Relaxed surfaces of Y2Ni2In (Cmmm)

Miller indices refer to the conventional cell with roughly a = 3.9 Å, b = 14.2 Å, c = 3.7 Å. A slab's termination, or an adsorbate's site, needn't be the most stable one. Unless it was free, the lattice is the bulk crystal's, which may come from another functional.

A (010) slab (2 In, 4 Ni and 4 Y atoms), relaxed in r2SCAN with the first 5 atoms held:
10
Lattice="3.7103 0 0 0 3.8556 0 0 0 27.5649" pbc="T T F"
Y 0 0 6.465
Ni 1.855 1.928 7.32
Ni 1.855 0 8.692
Y 0 1.928 9.621
In 1.855 0 11.558
Y 0 1.928 13.487
Ni 1.855 0 14.412
Ni 1.855 1.928 15.763
Y 0 0 16.714
In 1.855 1.928 18.547

A (010) slab with Cl added as an adsorbate (1 Cl, 8 In, 16 Ni and 16 Y atoms), relaxed in r2SCAN with the first 20 atoms held:
41
Lattice="0 7.7113 0 -7.4205 -3.8556 0 0 0 27.5649" pbc="T T F"
In -5.565 -1.928 6.511
In -5.565 1.928 6.511
In -1.855 1.928 6.511
In -1.855 5.783 6.511
Y -3.71 0 8.345
Y 0 0 8.345
Y -3.71 3.856 8.345
Y 0 3.856 8.345
Ni -5.565 -1.928 9.295
Ni -5.565 1.928 9.295
Ni -1.855 1.928 9.295
Ni -1.855 5.783 9.295
Ni -5.565 0 10.658
Ni -1.855 0 10.658
Ni -5.565 3.856 10.658
Ni -1.855 3.856 10.658
Y -3.71 -1.928 11.558
Y -3.71 1.928 11.558
Y 0 1.928 11.558
Y 0 5.783 11.558
In -5.565 0 13.503
In -1.856 0 13.497
In -5.565 3.856 13.51
In -1.854 3.856 13.497
Y -3.695 1.931 15.449
Y -0.015 1.925 15.449
Y -3.695 5.78 15.449
Y -0.015 5.786 15.449
Ni -5.565 0 16.302
Ni -1.841 0 16.399
Ni -5.565 3.856 16.401
Ni -1.87 3.856 16.399
Ni -5.565 -1.882 17.63
Ni -5.565 1.882 17.63
Ni -1.855 1.928 17.774
Ni -1.855 5.783 17.774
Y -3.667 0 18.574
Y -0.044 3.856 18.574
Y -7.375 3.856 18.7
Y -3.756 3.856 18.7
Cl -5.565 3.856 20.765

A (010) slab with Cl added as an adsorbate (1 Cl, 8 In, 16 Ni and 16 Y atoms), relaxed in r2SCAN with the first 20 atoms held:
41
Lattice="0 7.7113 0 -7.4205 -3.8556 0 0 0 27.5649" pbc="T T F"
In -5.565 -1.928 6.511
In -5.565 1.928 6.511
In -1.855 1.928 6.511
In -1.855 5.783 6.511
Y -3.71 0 8.345
Y 0 0 8.345
Y -3.71 3.856 8.345
Y 0 3.856 8.345
Ni -5.565 -1.928 9.295
Ni -5.565 1.928 9.295
Ni -1.855 1.928 9.295
Ni -1.855 5.783 9.295
Ni -5.565 0 10.658
Ni -1.855 0 10.658
Ni -5.565 3.856 10.658
Ni -1.855 3.856 10.658
Y -3.71 -1.928 11.558
Y -3.71 1.928 11.558
Y 0 1.928 11.558
Y 0 5.783 11.558
In -5.565 0.011 13.504
In -1.855 0 13.5
In -5.565 3.845 13.505
In -1.855 3.855 13.5
Y -7.406 -1.929 15.453
Y -3.725 -1.929 15.453
Y -3.699 1.927 15.452
Y -0.012 5.783 15.452
Ni -5.565 0.038 16.355
Ni -1.854 -0.002 16.388
Ni -5.565 3.815 16.358
Ni -1.856 3.854 16.388
Ni -5.565 -1.925 17.626
Ni -5.565 1.926 17.77
Ni -1.837 1.926 17.764
Ni -1.873 5.781 17.764
Y -3.696 0.007 18.616
Y -3.7 3.847 18.62
Y -0.015 3.862 18.616
Y -0.01 7.703 18.62
Cl -5.565 -1.975 20.129

A (010) slab with Cl added as an adsorbate (1 Cl, 8 In, 16 Ni and 16 Y atoms), relaxed in r2SCAN with the first 20 atoms held:
41
Lattice="0 7.7113 0 -7.4205 -3.8556 0 0 0 27.5649" pbc="T T F"
In -5.565 -1.928 6.511
In -5.565 1.928 6.511
In -1.855 1.928 6.511
In -1.855 5.783 6.511
Y -3.71 0 8.345
Y 0 0 8.345
Y -3.71 3.856 8.345
Y 0 3.856 8.345
Ni -5.565 -1.928 9.295
Ni -5.565 1.928 9.295
Ni -1.855 1.928 9.295
Ni -1.855 5.783 9.295
Ni -5.565 0 10.658
Ni -1.855 0 10.658
Ni -5.565 3.856 10.658
Ni -1.855 3.856 10.658
Y -3.71 -1.928 11.558
Y -3.71 1.928 11.558
Y 0 1.928 11.558
Y 0 5.783 11.558
In -5.575 0 13.501
In -1.849 0 13.502
In -5.571 3.856 13.502
In -1.846 3.856 13.501
Y -3.71 -1.928 15.436
Y -3.71 1.928 15.436
Y 0 1.924 15.463
Y 0 5.787 15.463
Ni -5.555 0 16.358
Ni -1.874 0 16.387
Ni -5.547 3.856 16.387
Ni -1.865 3.856 16.358
Ni -5.55 -1.913 17.702
Ni -5.55 1.913 17.702
Ni -1.871 1.943 17.702
Ni -1.871 5.769 17.702
Y -3.7 0 18.593
Y -3.721 3.856 18.593
Y 0 3.856 18.62
Y 0 0 18.753
Cl 0 0 21.274

A (010) slab with OH added as an adsorbate (1 H, 8 In, 16 Ni, 1 O and 16 Y atoms), relaxed in r2SCAN with the first 20 atoms held:
42
Lattice="0 7.7113 0 -7.4205 -3.8556 0 0 0 27.5649" pbc="T T F"
In -5.565 -1.928 6.511
In -5.565 1.928 6.511
In -1.855 1.928 6.511
In -1.855 5.783 6.511
Y -3.71 0 8.345
Y 0 0 8.345
Y -3.71 3.856 8.345
Y 0 3.856 8.345
Ni -5.565 -1.928 9.295
Ni -5.565 1.928 9.295
Ni -1.855 1.928 9.295
Ni -1.855 5.783 9.295
Ni -5.565 0 10.658
Ni -1.855 0 10.658
Ni -5.565 3.856 10.658
Ni -1.855 3.856 10.658
Y -3.71 -1.928 11.558
Y -3.71 1.928 11.558
Y 0 1.928 11.558
Y 0 5.783 11.558
In -5.565 0.001 13.503
In -1.857 0 13.496
In -5.565 3.854 13.512
In -1.853 3.855 13.496
Y -3.689 1.931 15.45
Y -0.017 1.924 15.452
Y -3.693 5.779 15.452
Y -0.021 5.787 15.45
Ni -5.565 0 16.273
Ni -1.832 -0.003 16.407
Ni -5.565 3.862 16.406
Ni -1.878 3.853 16.407
Ni -5.565 -1.852 17.622
Ni -5.565 1.865 17.609
Ni -1.841 1.923 17.791
Ni -1.87 5.779 17.791
Y -3.655 0.011 18.561
Y -0.056 3.867 18.561
Y -7.311 3.845 18.729
Y -3.82 3.845 18.729
O -5.565 3.906 20.214
H -5.565 4.519 20.958

A (010) slab with OH added as an adsorbate (1 H, 8 In, 16 Ni, 1 O and 16 Y atoms), relaxed in r2SCAN with the first 20 atoms held:
42
Lattice="0 7.7113 0 -7.4205 -3.8556 0 0 0 27.5649" pbc="T T F"
In -5.565 -1.928 6.511
In -5.565 1.928 6.511
In -1.855 1.928 6.511
In -1.855 5.783 6.511
Y -3.71 0 8.345
Y 0 0 8.345
Y -3.71 3.856 8.345
Y 0 3.856 8.345
Ni -5.565 -1.928 9.295
Ni -5.565 1.928 9.295
Ni -1.855 1.928 9.295
Ni -1.855 5.783 9.295
Ni -5.565 0 10.658
Ni -1.855 0 10.658
Ni -5.565 3.856 10.658
Ni -1.855 3.856 10.658
Y -3.71 -1.928 11.558
Y -3.71 1.928 11.558
Y 0 1.928 11.558
Y 0 5.783 11.558
In -5.578 0 13.502
In -1.848 0 13.501
In -5.572 3.856 13.501
In -1.843 3.856 13.502
Y -3.71 -1.928 15.435
Y -3.71 1.928 15.435
Y 0 1.92 15.467
Y 0 5.792 15.467
Ni -5.562 0 16.349
Ni -1.858 3.856 16.349
Ni -1.871 0 16.396
Ni -5.55 3.856 16.396
Ni -5.549 -1.916 17.705
Ni -5.549 1.916 17.705
Ni -1.871 1.94 17.705
Ni -1.871 5.772 17.705
Y -3.715 0 18.573
Y -3.705 3.856 18.573
Y 0 3.856 18.596
Y 0 0 18.853
O 0 0 20.895
H 0 0 21.849
